Relaxed structures: amorphous SiO2/HfO2 with an oxide layer of 50% V and 50% Yb

Each slab has the added oxide between SiO2 below and HfO2 above. Learned potentials melted, quenched and relaxed it. DFT then relaxed only its middle, for up to 12 steps.

A slab (Hf24O112Si24V4Yb4), relaxed in r2SCAN:
168
Lattice="10.5 0 0 0 10.5 0 0 0 29" pbc="T T F"
O 3.696 0.195 5.085
O 1.957 2.213 5.122
O 0.95 10.071 5.171
O 6.264 9.827 5.285
Si 2.177 0.62 5.545
O 9.173 5.46 5.548
O 7.103 7.134 5.458
O 8.821 9.131 5.468
O 6.562 4.452 5.553
O 1.336 4.87 5.639
O 0.394 7.495 5.8
Si 5.102 0.3 5.941
O 3.919 3.954 5.897
Si 7.304 8.705 5.913
Si 2.313 3.588 5.989
Si 7.601 5.665 5.995
Si 10.387 9.056 5.956
O 5.554 1.892 6.061
Si 0.138 5.901 6.149
Si 5.445 3.518 6.355
O 2.238 0.575 7.153
O 4.855 10.169 7.425
O 2.057 3.175 7.536
O 6.982 8.707 7.526
O 10.259 9.547 7.498
O 7.612 5.646 7.617
O 0.058 5.784 7.764
O 5.776 3.847 7.945
Si 1.889 1.726 8.221
O 4.657 7.613 8.33
Si 5.565 8.991 8.291
O 0.335 1.472 8.617
Si 6.919 4.729 8.749
O 2.85 5.828 8.752
Si 10.296 10.442 8.827
Si 1.196 6.027 9.039
Si 4.301 6.398 9.353
O 5.742 5.618 9.548
O 8.839 10.184 9.511
O 2.733 1.411 9.568
O 6.836 1.421 9.72
O 7.905 3.874 9.667
O 0.906 7.456 9.698
O 6.117 9.441 9.721
O 0.843 10.08 10.136
Si 7.339 10.442 10.107
O 0.906 4.939 10.244
Si 2.343 0.222 10.591
O 3.377 9.488 10.563
Si 7.433 2.651 10.663
O 3.972 6.945 10.852
O 8.539 1.893 11.507
O 6.164 3.272 11.477
Yb 0.402 8.273 11.548
Si 3.665 8.296 11.667
O 7.385 9.954 11.69
Si 0.434 5.123 11.778
O 9.871 6.368 11.923
O 2.228 0.726 12.107
O 7.31 7.336 12.122
O 0.029 3.673 12.286
O 5.018 8.723 12.492
O 2.298 8.17 12.55
Si 6.63 8.736 12.553
O 4.398 1.983 12.847
O 8.073 4.671 12.814
O 1.566 5.666 12.91
Si 5.71 2.936 12.987
Yb 8.525 0.693 13.241
V 8.248 6.205 13.211
Si 2.935 1.556 13.316
O 9.798 8.951 13.381
Si 0.452 2.866 13.64
O 10.381 1.396 13.685
O 6.855 2.022 13.697
O 2.087 2.864 13.658
O 7.172 9.249 13.999
O 5.519 4.135 14.071
V 2.008 6.622 14.317
O 3.679 6.57 14.403
O 7.145 6.293 14.555
O 9.653 6.564 14.614
O 2.95 0.608 14.67
Si 9.968 8.209 14.81
O 10.481 3.736 14.896
O 1.075 8.147 15.242
Hf 5.386 5.879 15.359
O 8.024 0.783 15.537
O 5.545 10.432 15.572
Yb 6.738 2.851 15.677
O 1.587 5.724 15.686
V 7.157 9.858 15.73
O 8.94 8.719 15.992
V 3.906 0.504 16.127
O 4.764 2.139 16.148
O 5.538 7.686 16.127
Hf 10.072 5.07 16.176
O 8.363 4.034 16.515
O 3.613 9.392 16.731
O 5.546 4.499 16.765
O 7.125 9.682 17.509
O 10.088 6.741 17.621
Yb 1.699 7.979 17.566
O 3.367 1.231 17.76
O 10.024 1.46 17.812
O 3.547 6.735 17.756
O 6.907 2.096 17.912
O 0.02 4.237 18.005
Hf 5.008 8.147 17.985
Hf 4.66 2.999 18.085
O 6.953 7.16 18.136
Hf 8.699 8.346 18.143
Hf 8.833 2.942 18.205
O 0.113 9.192 18.361
O 3.015 3.946 18.52
O 2.799 8.983 19.046
O 5.284 9.787 19.219
Hf 6.863 0.534 19.325
Hf 10.301 0.384 19.39
O 5.334 4.473 19.405
Hf 3.482 5.607 19.405
Hf 10.23 5.674 19.395
Hf 3.388 0.245 19.51
O 8.45 4.508 19.488
Hf 6.842 5.734 19.502
O 8.462 9.763 19.569
O 1.58 6.484 19.721
O 5.056 1.737 19.843
O 1.601 1.218 19.938
O 8.623 1.756 19.948
O 5.089 6.983 19.9
O 8.755 7.031 19.898
O 6.87 5.734 21.549
O 3.36 0.483 21.552
O 6.865 0.484 21.552
O 10.364 0.483 21.553
O 3.368 5.734 21.552
O 10.365 5.733 21.551
O 6.871 3.012 21.749
O 3.368 8.262 21.747
O 6.867 8.261 21.744
O 10.368 8.261 21.747
O 3.369 3.011 21.752
O 10.368 3.011 21.75
Hf 1.617 1.899 22.038
Hf 5.12 1.901 22.037
Hf 8.618 1.899 22.038
Hf 5.117 7.15 22.032
Hf 8.617 7.149 22.031
Hf 1.618 7.15 22.034
Hf 3.369 4.485 23.139
Hf 6.871 4.489 23.137
Hf 10.368 4.485 23.139
Hf 3.366 9.737 23.137
Hf 6.866 9.734 23.136
Hf 10.366 9.736 23.137
O 1.615 0.531 23.511
O 5.115 0.532 23.509
O 8.616 0.532 23.513
O 1.619 5.781 23.507
O 5.12 5.782 23.506
O 8.618 5.785 23.51
O 1.617 3.339 23.566
O 5.121 3.341 23.563
O 8.619 3.342 23.563
O 1.617 8.59 23.559
O 5.118 8.59 23.56
O 8.615 8.591 23.556

A slab (Hf24O112Si24V4Yb4), relaxed in r2SCAN:
168
Lattice="10.5 0 0 0 10.5 0 0 0 30" pbc="T T F"
O 8.274 3.358 5.441
O 6.327 1.685 5.522
O 5.627 4.313 5.756
O 10.084 5.055 5.85
O 4.597 10.316 5.882
O 1.891 0.118 5.981
Si 6.782 3.162 6.013
O 0.167 2.249 6.155
Si 9.652 3.538 6.297
O 1.067 7.062 6.303
O 9.02 7.674 6.322
O 9.786 10.264 6.282
O 7.184 9.766 6.385
Si 5.993 0.391 6.45
O 3.271 8.268 6.522
O 3.303 5.57 6.598
Si 3.222 9.884 6.603
Si 0.534 0.724 6.685
Si 10.114 6.482 6.66
Si 8.67 9.215 6.813
Si 4.653 4.762 7.022
Si 2.508 6.942 7.015
O 6.888 3.154 7.641
O 4.352 3.371 7.859
O 9.363 3.619 7.88
O 5.704 0.952 7.974
O 5.41 5.811 7.988
O 3.261 10.345 8.155
O 0.81 0.624 8.314
O 9.987 6.098 8.252
Si 5.638 2.513 8.447
O 8.748 9.251 8.434
O 2.224 7.022 8.607
Si 9.175 4.836 8.919
O 6.569 7.898 8.932
Si 2.168 0.381 9.204
O 7.698 5.417 9.183
Si 6.348 6.304 9.188
Si 1.058 5.992 9.542
O 2.042 4.663 9.551
Si 7.768 8.774 9.661
O 2.443 1.909 9.816
O 5.946 2.927 9.987
O 10.205 4.869 10.141
O 2.219 9.802 10.371
Si 2.381 3.387 10.509
O 5.632 5.685 10.53
O 0.69 7.208 10.521
O 6.916 9.898 10.505
O 8.625 7.896 10.706
Si 5.42 4.112 11.015
O 3.846 3.762 11.075
Si 10.061 7.817 11.518
O 10.439 9.375 11.841
O 4.402 10.313 11.763
Si 6.073 10.263 11.829
O 1.532 3.38 11.905
Si 2.81 9.685 11.878
O 6.423 1.202 12.46
O 5.854 4.054 12.558
O 2.624 8.304 12.602
O 1.967 0.368 12.71
O 10.092 7 12.878
O 6.477 9.291 13.118
Si 0.409 10.343 13.068
O 9.783 0.948 13.262
Si 1.978 3.909 13.377
O 2.415 5.474 13.476
Yb 4.506 1.496 13.592
O 3.373 3.226 13.901
Yb 4.598 5.156 13.854
Yb 1.256 7.29 14.032
Yb 7.91 1.003 14.168
O 4.787 7.287 14.221
O 0.764 3.56 14.4
O 4.086 10.001 14.438
V 5.319 8.854 14.459
O 0.51 9.474 14.475
O 5.998 1.408 15.068
O 9.423 1.945 15.685
O 5.536 5.02 15.718
V 10.261 3.411 15.813
O 0.514 6.328 15.803
O 8.28 10.145 15.806
O 9.042 4.624 15.905
O 8.392 7.163 15.881
O 5.98 9.159 16.022
Hf 10.292 10.38 16.224
O 1.581 0.714 16.45
Si 9.539 6.161 16.39
O 3.945 1.921 16.849
Hf 5.582 0.769 16.896
O 3.896 6.928 17.01
V 5.315 5.896 17.146
Hf 7.807 8.591 17.115
O 10.151 8.663 17.071
O 0.609 3.381 17.3
Si 2.792 0.971 17.454
O 6.495 7.021 17.575
O 6.79 2.256 17.678
O 3.805 10.141 17.713
O 9.539 6.128 18.085
O 9.629 0.662 18.27
O 6.395 10.018 18.365
O 5.327 4.749 18.476
Hf 3.404 8.146 18.513
O 1.654 9.197 18.751
O 2.084 1.472 18.88
O 1.958 6.713 18.88
Hf 0.102 7.827 18.93
Hf 10.384 2.413 18.972
O 8.707 3.473 19.041
O 8.705 8.642 18.997
V 6.703 2.598 19.359
O 5.139 1.856 19.628
O 4.455 7.251 19.876
Hf 8.832 5.278 20.027
Hf 8.88 10.285 20.13
O 7.46 1.292 20.207
O 7.272 6.372 20.188
Hf 5.587 10.425 20.172
Hf 1.695 0.025 20.257
Hf 1.791 5.325 20.308
Hf 5.445 5.615 20.295
O 0.405 3.903 20.445
O 10.464 6.437 20.471
O 3.649 9.699 20.526
O 0.033 1.192 20.572
O 6.884 3.923 20.657
O 3.573 4.478 20.692
O 0.117 9.166 20.685
O 7.114 9.357 20.83
O 1.87 5.242 22.347
O 5.372 5.246 22.349
O 8.863 5.246 22.349
O 1.87 10.49 22.343
O 5.371 10.494 22.344
O 8.862 10.495 22.344
O 1.874 2.715 22.538
O 5.375 2.717 22.544
O 8.873 2.719 22.542
O 1.873 7.964 22.54
O 5.373 7.967 22.544
O 8.872 7.967 22.542
Hf 0.124 3.83 22.83
Hf 3.624 3.831 22.829
Hf 7.123 3.835 22.833
Hf 0.123 9.079 22.826
Hf 3.625 9.08 22.827
Hf 7.122 9.084 22.83
Hf 1.873 1.243 23.925
Hf 5.374 1.244 23.929
Hf 8.872 1.245 23.928
Hf 1.873 6.494 23.93
Hf 5.374 6.495 23.934
Hf 8.872 6.496 23.933
O 0.122 5.2 24.301
O 3.623 5.199 24.303
O 7.121 5.202 24.311
O 0.121 10.449 24.295
O 3.622 10.449 24.298
O 7.121 10.451 24.305
O 0.125 2.39 24.355
O 3.623 2.39 24.355
O 7.124 2.392 24.356
O 0.124 7.642 24.355
O 3.622 7.642 24.357
O 7.124 7.643 24.358

A slab (Hf24O112Si24V4Yb4), relaxed in r2SCAN:
168
Lattice="10.5 0 0 0 10.5 0 0 0 30" pbc="T T F"
O 10.432 10.447 5.212
O 2.629 0.649 5.313
O 0.204 5.222 5.31
O 7.85 9.579 5.335
O 2.8 4.302 5.43
O 0.784 2.546 5.49
O 5.471 4.987 5.542
O 8.093 5.905 5.501
O 6.049 7.687 5.694
O 9.876 7.841 5.664
O 5.212 10.276 5.709
Si 1.084 0.961 5.794
Si 1.238 4.073 5.891
Si 9.383 9.387 5.905
O 4.524 2.376 6.025
Si 6.55 6.152 6.008
Si 9.622 6.257 6.011
Si 4.257 4.004 6.125
Si 6.425 9.243 6.093
Si 4.026 0.804 6.181
O 1.032 0.646 7.381
O 1.184 4.244 7.503
O 9.28 9.691 7.51
O 6.723 6.075 7.603
O 9.85 6.064 7.629
O 3.598 0.367 7.715
O 4.113 4.438 7.682
O 6.734 9.429 7.695
Si 2.177 0.593 8.504
O 7.815 1.216 8.549
Si 0.467 5.274 8.523
Si 8.024 10.09 8.459
O 5.628 2.714 8.829
Si 4.767 4.056 9.112
O 1.509 6.326 9.204
Si 6.707 6.335 9.189
O 2.296 1.909 9.433
O 8.281 6.612 9.532
Si 6.812 1.969 9.641
O 1.808 9.918 9.577
O 10.267 4.482 9.736
O 5.855 5.078 9.713
O 8.329 9.346 9.853
O 6.013 7.528 10.084
O 3.609 3.936 10.229
O 7.777 3.014 10.425
Si 8.811 7.887 10.396
O 10.402 7.932 10.582
Si 1.231 6.991 10.661
O 6.072 1.091 10.777
Si 2.674 2.729 10.79
Si 2.441 9.559 11.04
O 3.96 10.04 10.973
O 2.42 7.927 11.169
Si 0.216 4.4 11.294
O 1.29 3.244 11.468
Si 6.454 7.85 11.631
O 0.891 5.818 11.73
Si 5.25 0.099 11.775
O 8.075 7.631 11.813
Si 7.944 3.522 11.941
O 6.236 9.361 11.926
O 3.352 1.976 12.011
O 9.437 4.072 12.199
O 6.909 4.69 12.281
O 1.687 10.129 12.387
O 5.785 6.928 12.771
O 7.634 2.326 12.988
O 4.923 0.407 13.317
O 8.446 10.077 13.261
Si 6.541 5.697 13.474
Yb 3.076 1.008 13.824
Yb 0.05 9.722 13.778
V 8.255 1.059 14.028
O 7.869 6.011 14.34
O 9.877 1.265 14.404
O 5.418 5.011 14.421
O 9.52 8.065 14.792
O 4.357 2.333 15.163
O 1.48 10.303 15.208
O 10.351 5.534 15.28
Si 9.085 6.566 15.26
O 7.239 0.757 15.428
O 5.765 8.027 15.396
V 4.919 3.912 15.661
Yb 7.835 9.001 16.101
O 1.3 3.14 16.214
O 3.911 10.462 16.264
V 0.157 4.298 16.536
O 3.656 4.52 16.515
V 4.789 8.692 16.549
Hf 5.541 1.253 16.631
O 6.265 3.349 16.637
O 3.096 8.125 16.622
O 8.448 6.847 16.762
O 9.147 3.646 16.922
Hf 2.075 10.075 17.021
O 6.075 9.857 17.16
O 9.199 10.068 17.191
O 0.899 5.008 18.002
O 4.348 1.983 18.112
O 5.037 7.771 18.081
O 1.553 1.161 18.235
Yb 2.666 3.275 18.237
O 6.804 1.494 18.297
O 1.61 8.62 18.418
Hf 7.665 3.407 18.464
O 6.519 5.22 18.579
Hf 3.168 7.07 18.701
O 7.502 8.59 18.702
Hf 8.247 0.089 18.799
Hf 7.989 6.615 18.845
O 3.506 5.164 18.871
O 9.168 1.967 19.198
O 8.942 4.749 19.395
O 9.807 7.066 19.628
O 4.509 10.199 19.738
Hf 0.461 1.39 19.926
Hf 0.274 5.207 19.946
Hf 5.731 8.663 19.929
Hf 5.238 1.592 19.986
Hf 0.522 8.61 20.048
O 9.734 10.123 20.04
O 6.512 3.255 20.118
Hf 5.137 4.884 20.139
O 1.243 3.313 20.177
O 4.425 7.044 20.247
O 1.718 6.792 20.321
O 3.996 3.159 20.417
O 6.926 10.478 20.477
O 7.129 6.937 20.647
O 1.635 10.296 20.592
O 0.463 5.137 22.028
O 5.675 8.682 21.977
O 0.452 1.572 22.114
O 5.657 5.224 22.085
O 0.471 8.432 22.138
O 5.788 1.61 22.247
O 3.054 5.114 22.249
O 2.976 8.576 22.19
O 2.993 1.458 22.335
Hf 2.153 3.322 22.477
O 8.248 4.814 22.539
Hf 1.947 6.776 22.495
Hf 6.98 10.271 22.483
Hf 1.865 10.272 22.559
Hf 7.189 6.641 22.666
O 8.224 8.666 22.71
O 8.299 1.182 23.135
Hf 7.101 3.119 23.625
Hf 4.463 8.549 23.604
Hf 9.827 5 23.723
Hf 4.583 5.25 23.758
Hf 9.886 8.341 23.761
Hf 4.515 1.363 23.856
Hf 10.06 1.663 23.856
O 3.74 3.327 23.927
O 0.824 3.326 24.002
O 5.812 7.079 24.04
O 0.633 6.752 24.064
O 3.32 6.867 24.093
O 5.759 10.086 24.052
O 8.693 6.692 24.183
O 0.232 10.237 24.209
O 3.209 10.209 24.166
O 6.272 4.605 24.544
O 8.911 3.272 24.564
O 6.041 2.053 24.864

A slab (Hf24O112Si24V4Yb4), relaxed in r2SCAN:
168
Lattice="10.5 0 0 0 10.5 0 0 0 30" pbc="T T F"
O 8.019 7.15 5.392
O 6.321 9.27 5.498
O 5.318 6.712 5.644
O 8.17 0.663 5.848
O 4.869 4.063 5.785
O 5.598 1.404 6.019
O 0.346 6.641 6.039
Si 6.573 7.713 5.97
O 3.066 2.214 6.197
Si 6.651 0.181 6.284
O 2.818 5.676 6.291
O 0.367 1.914 6.436
Si 4.449 5.534 6.385
Si 9.285 6.987 6.431
Si 4.62 2.615 6.517
O 8.524 3.012 6.617
Si 9.27 1.555 6.713
O 1.88 10.378 6.763
Si 1.857 1.486 6.994
Si 1.638 6.504 7.041
O 9.398 8.479 7.083
O 8.886 5.684 7.313
O 2.342 7.92 7.361
O 6.735 7.722 7.59
Si 8.494 4.187 7.729
O 6.513 10.289 7.882
O 9.37 0.597 8.036
O 4.791 5.529 7.98
Si 1.972 9.331 7.996
O 4.869 2.918 8.119
Si 9.541 9.507 8.339
O 7.057 4.287 8.43
O 1.124 5.967 8.508
O 2.27 1.735 8.582
Si 6.81 8.898 8.7
O 9.59 3.572 8.757
Si 5.484 4.293 8.774
O 0.569 9.319 8.832
O 3.149 9.835 8.988
O 8.303 9.121 9.388
O 5.621 8.954 9.79
Si 0.525 6.144 10.036
O 9.939 7.29 10.074
Si 4.308 9.943 10.146
Si 2.058 1.927 10.165
O 4.842 1.008 10.298
Si 9.839 3.408 10.341
O 5.452 3.882 10.34
O 0.603 2.456 10.571
O 3.13 3.059 10.6
O 10.29 4.879 10.781
Si 4.644 2.545 10.871
O 1.772 6.434 11.073
O 2.245 0.717 11.18
O 8.687 2.634 11.173
Yb 9.393 8.636 11.546
O 3.758 9.236 11.48
O 9.953 0.203 11.8
Si 8.833 1.376 12.241
O 7.458 0.621 12.454
O 4.913 2.469 12.461
Si 1.632 6.743 12.658
Yb 1.175 0.944 12.93
O 0.302 7.634 12.948
Si 3.729 8.851 13.04
O 2.981 7.421 13.187
O 8.324 8.29 13.236
O 9.69 1.979 13.531
O 1.519 5.372 13.596
O 5.165 8.812 13.634
O 6.632 4.073 13.72
Si 5.275 3.191 13.831
O 2.679 9.906 13.884
Yb 6.951 9.74 13.976
O 1.912 2.717 14.059
O 4.091 4.282 14.236
O 8.816 5.724 14.222
V 2.391 4.211 14.563
Hf 9.515 7.557 14.83
O 5.4 2.092 14.969
V 7.661 4.76 14.979
O 0.606 0.447 15.114
O 7.916 0.731 15.28
O 0.907 8.283 15.482
V 1.755 9.726 15.518
Hf 9.521 1.759 15.63
O 8.19 8.735 15.692
O 8.435 3.51 15.774
O 5.644 10.172 15.997
O 6.642 5.603 16.116
Si 5.229 1.217 16.325
O 2.137 4.414 16.299
O 9.609 6.72 16.645
O 3.823 1.668 16.97
O 0.238 2.74 17.002
O 2.457 10.018 17.006
Hf 7.503 10.048 16.961
O 9.266 0.619 17.339
O 6.412 1.498 17.439
Si 1.311 3.756 17.572
V 6.603 6.148 17.843
O 6.715 7.803 17.801
O 0.701 4.968 18.519
Hf 9.985 6.672 18.533
Hf 2.918 1.006 18.627
O 8.004 5.429 18.588
O 5.172 5.504 18.605
O 2.195 3.042 18.782
O 0.72 8.098 18.905
O 4.597 10.393 18.943
O 7.71 10.194 19.021
O 1.038 0.395 19.064
Hf 9.573 1.049 19.292
Hf 6.152 1.269 19.437
O 7.846 2.252 19.676
O 4.719 2.604 19.782
O 8.864 7.562 19.901
O 10.249 2.708 20.22
Hf 4.64 4.489 20.306
Yb 8.254 4.172 20.409
Hf 1.226 9.279 20.391
Hf 1.05 4.138 20.468
O 6.04 7.949 20.541
O 2.834 8.088 20.51
Hf 4.46 9.107 20.547
Hf 7.739 8.897 20.58
O 2.837 0.146 20.858
O 2.831 5.055 20.918
O 10.023 5.336 20.884
O 9.743 10.262 20.865
O 6.226 0.063 21.046
O 6.367 5.023 21.004
O 1.075 4.06 22.595
O 4.57 4.061 22.597
O 8.08 4.063 22.597
O 1.07 9.311 22.59
O 4.58 9.312 22.591
O 8.075 9.313 22.59
O 1.079 1.339 22.778
O 4.573 1.34 22.783
O 8.076 1.339 22.783
O 1.076 6.585 22.788
O 4.575 6.587 22.785
O 8.073 6.588 22.786
Hf 2.825 0.221 23.069
Hf 6.325 0.222 23.071
Hf 9.827 0.22 23.07
Hf 2.825 5.468 23.08
Hf 6.324 5.471 23.077
Hf 9.824 5.469 23.08
Hf 1.077 2.804 24.176
Hf 4.574 2.804 24.178
Hf 8.078 2.804 24.176
Hf 1.075 8.055 24.174
Hf 4.576 8.056 24.174
Hf 8.075 8.059 24.175
O 6.325 4.098 24.548
O 2.823 9.345 24.537
O 9.824 9.349 24.545
O 6.327 9.351 24.546
O 2.825 1.651 24.603
O 6.325 1.657 24.599
O 9.829 1.655 24.596
O 2.821 4.095 24.554
O 9.829 4.097 24.554
O 2.827 6.905 24.606
O 6.324 6.908 24.603
O 9.823 6.907 24.603

A slab (Hf24O112Si24V4Yb4), relaxed in r2SCAN:
168
Lattice="10.5 0 0 0 10.5 0 0 0 30" pbc="T T F"
O 5.676 0.878 5.364
O 5.989 3.707 5.497
O 4.788 8.552 5.58
O 7.83 5.786 5.772
O 5.156 6.067 6.127
Si 5.959 2.256 6.247
O -0.001 6.681 6.219
Si 5.198 10.013 6.184
Si 6.423 5.077 6.273
O 2.629 6.923 6.259
Si 4.192 7.309 6.486
O 2.158 2.069 6.641
O 1.403 4.589 6.636
Si 8.938 6.659 6.627
O 8.448 8.192 6.62
O 8.978 0.225 6.855
O 7.445 2.252 6.87
O 3.774 10.405 6.853
Si 1.363 6.176 6.959
O 10.113 2.678 7.162
O 6.44 9.789 7.205
O 4.737 2.256 7.347
Si 1.163 3.161 7.323
Si 3.377 1.341 7.437
Si 8.029 9.513 7.413
Si 8.837 1.728 7.467
O 6.666 4.734 7.867
O 8.926 6.031 8.137
O 4.245 7.67 8.084
O 1.363 6.406 8.587
O 6.693 7.176 8.708
Si 7.486 5.762 8.821
O 2.813 1.052 8.934
O 1.645 3.34 8.878
O 8.263 9.516 9.023
O 8.643 1.626 9.075
Si 5.213 7.354 9.325
Si 2.627 2.456 9.808
Si 8.124 0.338 10.015
O 3.872 3.495 10.052
O 4.875 5.929 10.068
Si 1.609 6.864 10.102
O 7.726 5.046 10.2
O 2.378 8.287 10.175
O 5.019 8.559 10.374
O 6.74 1.001 10.598
Si 3.893 4.901 10.855
O 2.43 5.674 10.894
O 0.231 6.912 10.977
Si 3.601 8.805 11.17
O 2.087 2.061 11.254
O 8.761 10.221 11.431
O 3.569 10.38 11.533
Si 7.844 4.733 11.755
Si 6.534 1.81 12.012
O 7.353 3.243 12.036
O 9.404 4.925 12.203
Si 2.567 0.893 12.284
O 5.04 2.082 12.416
O 6.999 5.984 12.434
Si 10.256 6.294 12.384
O 4.121 4.713 12.461
O 3.491 7.902 12.457
O 1.191 10.459 12.495
Si 8.112 10.047 12.943
O 9.199 7.314 13.146
O 7.202 0.852 13.176
O 7.197 8.687 13.22
O 10.331 2.199 13.424
Si 7.571 7.108 13.448
Yb 2.972 6.24 13.471
O 0.838 6.258 13.579
V 0.342 0.737 13.807
O 2.728 1.538 13.757
Yb 4.297 3.114 14.046
O 9.37 10.13 14.05
O 7.616 6.401 14.911
O 4.149 7.35 14.877
O 2.898 4.647 15.065
O 5.85 4.036 15.189
Yb 9.885 7.061 15.336
O 0.867 0.511 15.51
O 3.738 10.044 16.035
V 4.194 8.359 16.185
O 8.489 8.6 16.158
O 3.822 2.619 16.448
Hf 6.99 4.888 16.392
O 0.701 5.614 16.415
O 1.322 2.833 16.532
O 0.575 8.388 16.538
Hf 9.818 10.055 16.523
V 2.587 3.916 16.589
O 8.322 0.767 16.948
Hf 2.4 0.938 16.908
O 8.055 3.358 17.004
O 8.711 6.212 17.174
O 5.631 7.902 17.155
O 3.061 7.786 17.343
V 10.255 5.631 17.814
Si 7.972 2.014 17.88
O 0.742 0.156 17.994
Hf 7.684 8.257 17.995
O 3.021 4.691 18.198
O 6.08 4.771 18.194
O 10.278 4.053 18.408
Hf 1.314 8.552 18.478
O 2.766 1.954 18.604
O 9.431 9.19 18.558
O 3.023 9.917 18.619
O 6.533 1.835 18.663
Yb 4.655 3.037 18.731
O 6.291 9.485 18.802
O 0.343 6.763 18.924
Hf 4.46 8.346 19.059
O 9.023 1.87 19.181
O 7.576 6.953 19.447
O 2.61 7.493 19.72
Hf 9.916 0.151 20.02
O 4.881 6.681 19.98
Hf 6.542 5.465 20.07
Hf 2.97 5.582 20.123
Hf 6.212 0.391 20.197
Hf 2.689 0.731 20.177
Hf 10.092 3.37 20.221
O 4.559 1.571 20.32
O 0.782 1.709 20.426
O 4.606 4.313 20.547
O 1.113 9.608 20.485
O 8.183 4.201 20.618
O 1.272 4.439 20.648
O 4.627 9.579 20.671
O 8.098 10.11 20.681
O 2.898 0.382 22.268
O 6.398 0.385 22.269
O 9.89 0.387 22.269
O 2.899 5.632 22.267
O 6.396 5.635 22.267
O 9.89 5.636 22.268
O 2.903 3.106 22.459
O 6.403 3.108 22.465
O 9.902 3.11 22.465
O 2.903 8.356 22.46
O 6.404 8.359 22.465
O 9.901 8.361 22.465
Hf 1.153 4.222 22.751
Hf 4.652 4.223 22.752
Hf 8.151 4.226 22.754
Hf 1.153 9.472 22.752
Hf 4.654 9.473 22.753
Hf 8.151 9.476 22.756
Hf 2.903 6.886 23.85
Hf 2.903 1.637 23.852
Hf 6.402 1.638 23.855
Hf 9.901 1.64 23.854
Hf 6.403 6.886 23.853
Hf 9.901 6.889 23.853
O 1.149 0.343 24.221
O 4.653 0.343 24.224
O 8.148 0.346 24.229
O 1.149 5.593 24.22
O 4.652 5.592 24.223
O 8.147 5.596 24.226
O 1.155 2.784 24.278
O 4.65 2.785 24.279
O 8.153 2.788 24.28
O 1.155 8.034 24.277
O 4.652 8.034 24.279
O 8.154 8.037 24.281
